Relaxed structures: P2/c Lu2WO6(101) on P43212 ZnP2(001)

1 cell of Lu2WO6(101) on 3 of ZnP2(001), with [010] along [100]; the film is strained by +1.5% and −3.3% in the plane and +1.1% along its normal. The learned potential PET-MAD placed the film on the substrate, for up to three pairs of terminations. DFT then relaxed up to 6 Å on each side of the interface, with the rest of the substrate held and the rest of the film rigid, and the same atoms of each slab alone.

The interface (28 Lu, 84 O, 48 P, 14 W and 24 Zn atoms), relaxed in r2SCAN+rVV10:
198
Lattice="5.0366 0 0 0 15.1099 0 0 0 50.4" pbc="T T F"
P 3.63 1.012 6.748
P 3.63 6.048 6.748
P 3.63 11.085 6.748
Zn 2.032 4.403 7.155
Zn 2.032 9.44 7.155
Zn 2.032 14.476 7.155
P 0.034 0.035 8.143
P 2.632 2.392 8.097
P 0.034 5.072 8.143
P 2.632 7.429 8.097
P 0.034 10.109 8.143
P 2.632 12.465 8.097
P 0.971 1.59 9.341
P 0.971 6.626 9.341
P 0.971 11.663 9.341
Zn 4.339 3.268 9.487
Zn 4.339 8.305 9.487
Zn 4.339 13.342 9.487
Zn 1.743 0.682 11.34
Zn 1.743 5.718 11.34
Zn 1.743 10.755 11.34
P 3.431 4.037 11.494
P 3.431 9.074 11.494
P 3.431 14.111 11.494
P 2.56 2.422 12.722
P 4.995 4.94 12.688
P 2.56 7.459 12.722
P 4.995 9.977 12.688
P 2.56 12.495 12.722
P 4.995 15.014 12.688
P 4.124 1.519 13.917
P 4.124 6.556 13.917
P 4.124 11.592 13.917
Zn 0.775 3.2 14.07
Zn 0.775 8.237 14.07
Zn 0.775 13.273 14.07
Zn 3.2 0.775 15.931
Zn 3.2 5.812 15.931
Zn 3.2 10.848 15.931
P 1.519 4.124 16.085
P 1.519 9.161 16.085
P 1.519 14.197 16.085
P 2.422 2.56 17.279
P 4.94 4.995 17.314
P 2.422 7.597 17.279
P 4.94 10.032 17.314
P 2.422 12.633 17.279
P 4.94 15.068 17.314
P 4.046 3.413 18.503
P 4.026 8.476 18.529
P 4.039 13.505 18.518
Zn 0.672 6.795 18.64
Zn 0.698 1.73 18.684
Zn 0.678 11.813 18.663
Zn 3.258 4.318 20.491
Zn 3.293 14.444 20.529
P 1.601 6.028 20.622
Zn 3.249 9.378 20.564
P 1.607 1.001 20.729
P 1.543 11.062 20.698
P 0.011 5.121 21.763
P 0.044 0.075 21.943
P 2.396 7.626 21.945
P 5.016 10.174 21.915
P 2.42 12.724 21.872
P 2.473 2.618 21.975
P 0.921 3.644 23.042
Zn 4.271 6.853 23.118
P 0.84 8.536 23.093
Zn 4.258 12.061 23.12
Zn 4.385 1.94 23.224
P 1.036 13.672 23.251
O 3.377 12.004 24.917
O 3.108 4.398 25.031
O 2.921 9.217 25.009
O 4.891 1.687 25.119
O 4.75 6.482 25.138
O 0.626 10.665 25.292
Lu 1.512 2.988 25.729
W 3.955 10.388 25.849
Lu 3.934 0.148 26.011
Lu 1.179 8.057 25.956
Lu 1.638 12.411 26.154
W 3.881 5.363 26.317
O 2.267 1.253 26.813
O 0.175 4.126 26.835
O 0.293 13.921 26.835
O 2.489 6.563 26.884
O 4.546 8.964 26.939
O 3.211 11.317 27.263
O 2.726 3.998 27.534
O 2.717 13.971 27.529
O 4.806 1.031 27.793
O 4.906 6.432 27.754
O 1.919 9.084 27.806
O 0.716 11.428 27.9
W 1.321 0.068 28.16
Lu 1.264 5.121 28.648
Lu 3.583 7.859 28.553
Lu 4.146 12.69 28.748
Lu 3.552 2.498 28.781
W 1.33 10.207 29.162
O 1.868 1.264 29.437
O 0.8 13.957 29.426
O 4.954 3.792 29.71
O 4.963 9.115 29.662
O 2.756 6.271 29.803
O 2.684 11.413 29.828
O 2.413 8.949 30.297
O 2.491 3.816 30.352
O 0.234 11.457 30.39
O 0.258 6.127 30.484
O 3.298 14.04 30.469
O 4.402 1.246 30.567
W 3.848 5.059 30.957
Lu 1.636 12.857 31.237
Lu 0.974 2.554 31.4
Lu 3.873 10.111 31.4
Lu 1.638 7.361 31.564
W 3.848 0.05 31.844
O 4.407 3.867 32.234
O 3.3 6.177 32.332
O 0.26 14.098 32.318
O 2.432 1.201 32.443
O 0.235 8.765 32.408
O 2.356 11.249 32.514
O 2.784 13.906 33.006
O 4.904 1.281 33.102
O 2.707 8.838 33.072
O 1.84 3.864 33.183
O 4.878 11.055 33.202
O 0.736 6.183 33.284
W 1.29 9.99 33.67
Lu 3.5 2.681 33.952
Lu 4.163 7.489 34.118
Lu 1.264 15.045 34.116
Lu 3.5 12.295 34.279
W 1.29 4.984 34.559
O 4.873 3.926 35.029
O 0.731 8.801 34.951
O 1.84 11.11 35.047
O 4.902 13.698 35.125
O 2.783 1.075 35.23
O 2.704 6.136 35.159
O 2.352 3.729 35.718
O 0.234 6.213 35.82
O 2.429 13.776 35.786
O 0.258 0.883 35.914
O 3.298 8.795 35.899
O 4.402 11.112 35.997
W 3.848 14.924 36.387
Lu 1.636 7.613 36.667
Lu 3.873 4.867 36.83
Lu 0.974 12.419 36.83
Lu 1.638 2.117 36.994
W 3.848 9.916 37.274
O 0.26 8.854 37.748
O 4.407 13.732 37.664
O 3.3 0.933 37.762
O 0.235 3.521 37.838
O 2.356 6.005 37.944
O 2.432 11.066 37.873
O 2.674 3.573 38.447
O 2.796 8.666 38.463
O 4.927 11.159 38.53
O 4.912 5.847 38.591
O 1.924 13.757 38.777
O 0.778 1.021 38.916
W 1.296 4.781 39.075
Lu 4.088 2.313 39.52
Lu 3.539 12.454 39.5
Lu 1.255 9.807 39.59
Lu 3.591 7.085 39.775
W 1.408 14.901 40.109
O 0.682 3.555 40.337
O 1.837 5.886 40.439
O 4.964 13.794 40.5
O 5.028 8.407 40.585
O 2.812 0.923 40.718
O 2.677 10.946 40.704
O 3.205 3.616 41.164
O 2.568 8.402 41.395
O 0.081 10.824 41.448
O 2.408 13.616 41.374
O 4.394 5.941 41.499
O 0.435 0.899 41.606
Lu 1.482 2.657 42.127
W 3.859 9.598 42.075
Lu 1.046 7.027 42.202
Lu 4.098 14.574 42.283
Lu 1.501 11.996 42.461
W 3.699 4.575 42.701
O 0.342 4.212 43.23
O 4.825 8.586 43.188
O 2.595 5.857 43.348
O 2.918 10.519 43.285
O 0.125 13.256 43.349
O 2.935 3.118 43.584

The strained slab of P2/c Lu2WO6(101) alone (28 Lu, 84 O and 14 W atoms), relaxed in r2SCAN+rVV10:
126
Lattice="5.0366 0 0 0 15.1099 0 0 0 32" pbc="T T F"
O 2.904 11.806 6.598
O 0.111 1.723 6.864
O 2.871 4.447 6.895
O 2.56 9.064 6.852
O 4.781 6.378 6.997
O 0.313 10.716 6.969
W 3.66 10.355 7.484
Lu 1.489 2.972 7.738
Lu 4.086 0.377 7.862
Lu 0.99 7.909 7.988
Lu 1.464 12.285 8.033
W 3.818 5.361 8.11
O 0.447 14.067 8.495
O 0.063 4.139 8.72
O 4.359 8.993 8.696
O 2.409 1.341 8.78
O 2.509 6.553 8.79
O 3.155 11.321 9.016
O 2.807 14.019 9.429
O 2.654 4.003 9.453
O 4.942 1.142 9.644
O 4.968 6.544 9.58
O 1.8 9.057 9.707
O 0.641 11.405 9.795
W 1.391 0.044 10.03
Lu 3.54 7.869 10.378
Lu 1.214 5.139 10.538
Lu 3.522 2.486 10.644
Lu 4.053 12.622 10.62
W 1.258 10.177 11.062
O 0.739 13.915 11.208
O 1.89 1.2 11.355
O 4.918 3.783 11.595
O 4.881 9.098 11.55
O 2.726 6.276 11.677
O 2.633 11.396 11.696
O 2.448 3.808 12.241
O 2.341 8.953 12.189
O 0.188 11.44 12.272
O 4.357 1.229 12.449
O 0.213 6.11 12.366
O 3.252 14.023 12.351
W 3.802 5.042 12.838
Lu 1.591 12.841 13.118
Lu 0.929 2.537 13.282
Lu 3.828 10.094 13.282
Lu 1.592 7.344 13.446
W 3.802 0.034 13.726
O 4.361 3.85 14.116
O 3.254 6.161 14.214
O 0.215 14.082 14.2
O 2.387 1.184 14.325
O 0.189 8.748 14.29
O 2.31 11.232 14.396
O 2.738 13.889 14.888
O 4.858 1.265 14.984
O 2.661 8.821 14.954
O 1.794 3.848 15.065
O 4.833 11.039 15.084
O 0.691 6.166 15.166
W 1.245 9.974 15.552
Lu 3.454 2.664 15.834
Lu 4.117 7.472 16
Lu 1.218 15.028 15.997
Lu 3.454 12.279 16.16
W 1.244 4.967 16.44
O 0.685 8.784 16.833
O 4.828 3.909 16.91
O 1.795 11.093 16.929
O 2.659 6.119 17.041
O 4.856 13.682 17.007
O 2.738 1.058 17.112
O 2.306 3.712 17.6
O 0.188 6.196 17.702
O 2.384 13.759 17.668
O 0.213 0.866 17.796
O 3.252 8.779 17.781
O 4.357 11.095 17.879
W 3.802 14.907 18.268
Lu 1.591 7.597 18.548
Lu 3.828 4.85 18.712
Lu 0.929 12.403 18.712
Lu 1.592 2.1 18.876
W 3.802 9.899 19.155
O 4.361 13.715 19.546
O 3.254 0.916 19.644
O 0.215 8.837 19.63
O 0.189 3.504 19.72
O 2.31 5.988 19.826
O 2.387 11.05 19.755
O 2.628 3.556 20.329
O 2.75 8.649 20.344
O 4.881 11.143 20.411
O 4.866 5.831 20.472
O 1.879 13.741 20.659
O 0.732 1.004 20.797
W 1.251 4.764 20.956
Lu 4.042 2.296 21.402
Lu 3.494 12.437 21.381
Lu 1.21 9.79 21.472
Lu 3.546 7.068 21.656
W 1.362 14.884 21.99
O 0.637 3.539 22.219
O 1.792 5.869 22.321
O 4.918 13.777 22.382
O 4.982 8.39 22.467
O 2.767 0.906 22.6
O 2.632 10.929 22.585
O 3.159 3.6 23.046
O 2.522 8.386 23.276
O 0.035 10.807 23.33
O 2.362 13.599 23.256
O 4.349 5.924 23.38
O 0.389 0.882 23.488
Lu 1.436 2.64 24.008
W 3.814 9.581 23.957
Lu 1 7.01 24.083
Lu 4.053 14.557 24.165
Lu 1.455 11.98 24.342
W 3.653 4.558 24.582
O 0.297 4.196 25.112
O 4.78 8.569 25.069
O 2.55 5.84 25.23
O 2.873 10.502 25.167
O 0.08 13.239 25.23
O 2.89 3.101 25.466

The interface (28 Lu, 84 O, 48 P, 14 W and 24 Zn atoms), relaxed in r2SCAN+rVV10:
198
Lattice="5.0366 0 0 0 15.1099 0 0 0 50.4" pbc="T T F"
P 3.63 1.012 6.634
P 3.63 6.048 6.634
P 3.63 11.085 6.634
Zn 2.032 4.403 7.041
Zn 2.032 9.44 7.041
Zn 2.032 14.476 7.041
P 0.034 0.035 8.029
P 2.632 2.392 7.983
P 0.034 5.072 8.029
P 2.632 7.429 7.983
P 0.034 10.109 8.029
P 2.632 12.465 7.983
P 0.971 1.59 9.227
P 0.971 6.626 9.227
P 0.971 11.663 9.227
Zn 4.339 3.268 9.373
Zn 4.339 8.305 9.373
Zn 4.339 13.342 9.373
Zn 1.743 0.682 11.226
Zn 1.743 5.718 11.226
Zn 1.743 10.755 11.226
P 3.431 4.037 11.38
P 3.431 9.074 11.38
P 3.431 14.111 11.38
P 2.56 2.422 12.609
P 4.995 4.94 12.574
P 2.56 7.459 12.609
P 4.995 9.977 12.574
P 2.56 12.495 12.609
P 4.995 15.014 12.574
P 4.124 1.519 13.803
P 4.124 6.556 13.803
P 4.124 11.592 13.803
Zn 0.775 3.2 13.957
Zn 0.775 8.237 13.957
Zn 0.775 13.273 13.957
Zn 3.2 0.775 15.818
Zn 3.2 5.812 15.818
Zn 3.2 10.848 15.818
P 1.519 4.124 15.972
P 1.519 9.161 15.972
P 1.519 14.197 15.972
P 2.422 2.56 17.166
P 4.94 4.995 17.2
P 2.422 7.597 17.166
P 4.94 10.032 17.2
P 2.422 12.633 17.166
P 4.94 15.068 17.2
P 4.053 3.411 18.388
P 4.019 8.488 18.408
P 4.04 13.499 18.415
Zn 0.647 6.803 18.494
Zn 0.709 1.714 18.578
Zn 0.691 11.819 18.573
Zn 3.233 4.338 20.349
P 1.545 6.026 20.447
Zn 3.242 9.452 20.4
Zn 3.346 14.37 20.496
P 1.646 0.948 20.612
P 1.571 11.13 20.666
P 5.018 5.134 21.628
P 2.304 7.708 21.654
P 2.477 2.624 21.811
P 0.009 10.13 21.809
P 0.088 0.085 21.864
P 2.504 12.679 21.97
Zn 4.111 6.934 22.834
P 0.948 3.667 22.887
P 0.836 8.48 23.032
Zn 4.381 1.995 23.082
Zn 4.413 11.94 23.11
P 1.079 13.735 23.226
O 3.131 6.67 24.556
O 4.89 1.74 24.969
O 2.976 4.02 24.979
O 2.987 9.355 25.042
O 4.643 11.394 25.04
O 0.558 5.654 25.258
W 3.863 5.39 25.715
Lu 1.067 3.295 25.782
Lu 1.719 7.704 25.908
Lu 3.675 0.537 26.011
Lu 1.027 12.694 26.01
W 3.816 10.265 26.291
O 2.083 1.654 26.809
O 0.158 9.103 26.831
O 5.03 14.259 26.848
O 2.525 11.525 26.855
O 4.45 4.068 27.027
O 3.177 6.524 27.002
O 2.452 14.297 27.422
O 2.74 9.124 27.614
O 4.987 11.652 27.56
O 4.635 1.362 27.78
O 1.888 4.258 27.789
O 0.733 6.62 27.772
W 1.168 0.437 28.144
Lu 4.096 7.735 28.559
Lu 1.366 10.474 28.634
Lu 3.477 3.009 28.661
Lu 3.992 13.192 28.685
W 1.288 5.425 29.068
O 1.825 1.61 29.366
O 0.722 14.304 29.428
O 2.671 6.533 29.634
O 4.955 4.239 29.73
O 4.878 9.354 29.737
O 2.678 11.833 29.658
O 2.365 4.178 30.333
O 0.18 6.691 30.251
O 0.104 11.788 30.303
O 4.337 1.595 30.412
O 2.34 9.508 30.427
O 3.233 14.389 30.511
W 3.787 10.576 30.9
Lu 0.962 2.777 31.18
Lu 3.762 5.524 31.343
Lu 1.624 13.081 31.343
Lu 0.961 8.274 31.507
W 3.787 0.474 31.787
O 3.228 11.768 32.177
O 2.338 1.536 32.261
O 4.336 9.457 32.275
O 2.364 6.87 32.351
O 0.166 14.434 32.386
O 0.243 4.385 32.457
O 4.851 1.729 32.949
O 4.928 6.797 33.015
O 2.731 14.353 33.045
O 2.757 4.579 33.145
O 0.759 11.77 33.126
O 1.862 9.452 33.227
W 1.308 5.644 33.613
Lu 4.135 12.954 33.895
Lu 1.335 0.59 34.059
Lu 3.472 8.146 34.061
Lu 4.135 3.339 34.222
W 1.309 10.651 34.502
O 1.868 6.834 34.894
O 0.758 4.525 34.99
O 2.762 11.709 34.972
O 2.733 1.936 35.069
O 4.931 9.499 35.102
O 4.852 14.56 35.173
O 0.169 1.859 35.729
O 0.247 11.906 35.661
O 4.337 6.84 35.842
O 2.365 9.422 35.763
O 3.233 4.523 35.94
O 2.34 14.752 35.857
W 3.787 0.711 36.33
Lu 0.962 8.021 36.61
Lu 1.624 3.215 36.773
Lu 3.762 10.768 36.773
Lu 0.961 13.518 36.937
W 3.787 5.719 37.217
O 3.228 1.903 37.607
O 2.338 6.781 37.691
O 4.336 14.702 37.705
O 0.166 4.569 37.816
O 2.364 12.114 37.781
O 0.243 9.63 37.887
O 4.833 6.964 38.438
O 4.944 12.051 38.416
O 2.722 4.471 38.473
O 2.708 9.78 38.52
O 0.764 2.008 38.742
O 1.892 14.735 38.707
W 1.293 10.877 39.045
Lu 4.023 3.078 39.454
Lu 1.375 5.826 39.468
Lu 3.482 13.286 39.54
Lu 4.054 8.585 39.675
W 1.304 0.747 39.989
O 1.811 12.062 40.322
O 0.734 9.706 40.379
O 4.816 14.865 40.375
O 4.962 4.691 40.57
O 2.608 7.234 40.605
O 2.607 1.927 40.696
O 3.191 9.869 41.245
O 2.252 14.576 41.234
O 2.525 4.783 41.329
O 4.302 12.284 41.296
O 0.133 2.015 41.383
O 4.988 7.305 41.568
Lu 0.898 3.775 42.115
W 3.652 6.113 42.056
Lu 3.887 0.477 42.159
Lu 1.623 8.754 42.233
Lu 1.078 13.034 42.326
W 3.75 10.949 42.682
O 0.464 10.731 43.072
O 4.567 4.997 43.19
O 2.605 6.907 43.213
O 0.168 14.604 43.281
O 2.832 12.319 43.407
O 2.959 9.657 43.685

The strained slab of P2/c Lu2WO6(101) alone (28 Lu, 84 O and 14 W atoms), relaxed in r2SCAN+rVV10:
126
Lattice="5.0366 0 0 0 15.1099 0 0 0 33.6" pbc="T T F"
O 2.873 6.644 7.268
O 2.756 3.955 7.538
O 0.12 1.687 7.662
O 2.703 9.404 7.722
O 0.385 5.485 7.798
O 4.648 11.347 7.761
W 3.685 5.333 8.232
Lu 0.994 3.274 8.6
Lu 3.81 0.714 8.726
Lu 1.681 7.627 8.745
W 3.725 10.236 8.878
Lu 0.949 12.599 8.851
O 0.004 9.027 9.409
O 0.012 14.289 9.531
O 4.253 4.005 9.632
O 2.531 11.507 9.598
O 2.202 1.718 9.66
O 3.179 6.436 9.686
O 2.49 14.315 10.106
O 2.629 9.051 10.3
O 4.977 11.638 10.329
O 4.744 1.437 10.503
O 1.771 4.233 10.545
O 0.704 6.593 10.494
W 1.227 0.437 10.871
Lu 4.034 7.696 11.232
Lu 3.42 3.001 11.345
Lu 1.355 10.441 11.387
Lu 3.967 13.204 11.419
W 1.247 5.414 11.825
O 0.728 14.269 12.118
O 1.836 1.556 12.16
O 2.64 6.524 12.37
O 4.834 9.327 12.434
O 2.665 11.815 12.381
O 4.909 4.225 12.459
O 0.142 6.678 12.972
O 4.311 1.574 13.139
O 2.339 4.156 13.059
O 0.092 11.754 13.051
O 2.314 9.486 13.153
O 3.207 14.367 13.237
W 3.761 10.555 13.626
Lu 0.936 2.756 13.906
Lu 3.736 5.502 14.07
Lu 1.598 13.059 14.07
Lu 0.935 8.252 14.233
W 3.761 0.453 14.513
O 3.202 11.747 14.903
O 2.312 1.515 14.987
O 4.31 9.436 15.002
O 2.338 6.848 15.078
O 0.14 14.413 15.113
O 0.217 4.364 15.183
O 4.825 1.707 15.675
O 4.903 6.775 15.742
O 2.705 14.332 15.771
O 2.731 4.558 15.871
O 0.733 11.749 15.852
O 1.836 9.43 15.954
W 1.282 5.623 16.339
Lu 4.109 12.933 16.622
Lu 1.309 0.568 16.785
Lu 3.446 8.125 16.787
Lu 4.109 3.318 16.948
W 1.283 10.629 17.228
O 1.842 6.813 17.62
O 0.732 4.503 17.716
O 2.736 11.688 17.698
O 2.707 1.915 17.795
O 4.905 9.477 17.829
O 4.826 14.539 17.899
O 0.221 11.884 18.388
O 0.143 1.837 18.456
O 2.339 9.401 18.489
O 4.311 6.818 18.569
O 2.314 14.731 18.583
O 3.207 4.501 18.667
W 3.761 0.689 19.056
Lu 0.936 8 19.336
Lu 1.598 3.194 19.5
Lu 3.736 10.746 19.5
Lu 0.935 13.496 19.663
W 3.761 5.697 19.943
O 3.202 1.881 20.333
O 2.312 6.759 20.417
O 4.31 14.68 20.431
O 0.14 4.547 20.543
O 2.338 12.093 20.508
O 0.217 9.608 20.613
O 4.918 12.029 21.142
O 2.696 4.45 21.199
O 4.808 6.942 21.164
O 2.682 9.758 21.247
O 1.866 14.714 21.434
O 0.738 1.987 21.468
W 1.267 10.855 21.772
Lu 3.997 3.056 22.18
Lu 1.349 5.804 22.195
Lu 3.456 13.264 22.267
Lu 4.028 8.564 22.402
W 1.278 0.726 22.716
O 1.785 12.04 23.048
O 0.709 9.684 23.105
O 4.79 14.844 23.102
O 4.936 4.669 23.296
O 2.582 7.213 23.331
O 2.581 1.906 23.422
O 3.165 9.847 23.971
O 4.276 12.262 24.023
O 2.226 14.555 23.961
O 0.107 1.994 24.109
O 2.499 4.762 24.055
O 4.962 7.283 24.295
Lu 0.872 3.753 24.841
W 3.626 6.091 24.783
Lu 3.861 0.455 24.885
Lu 1.597 8.733 24.96
Lu 1.052 13.013 25.052
W 3.724 10.928 25.408
O 0.438 10.709 25.799
O 4.541 4.975 25.916
O 2.579 6.886 25.939
O 0.142 14.582 26.007
O 2.806 12.298 26.134
O 2.933 9.635 26.411
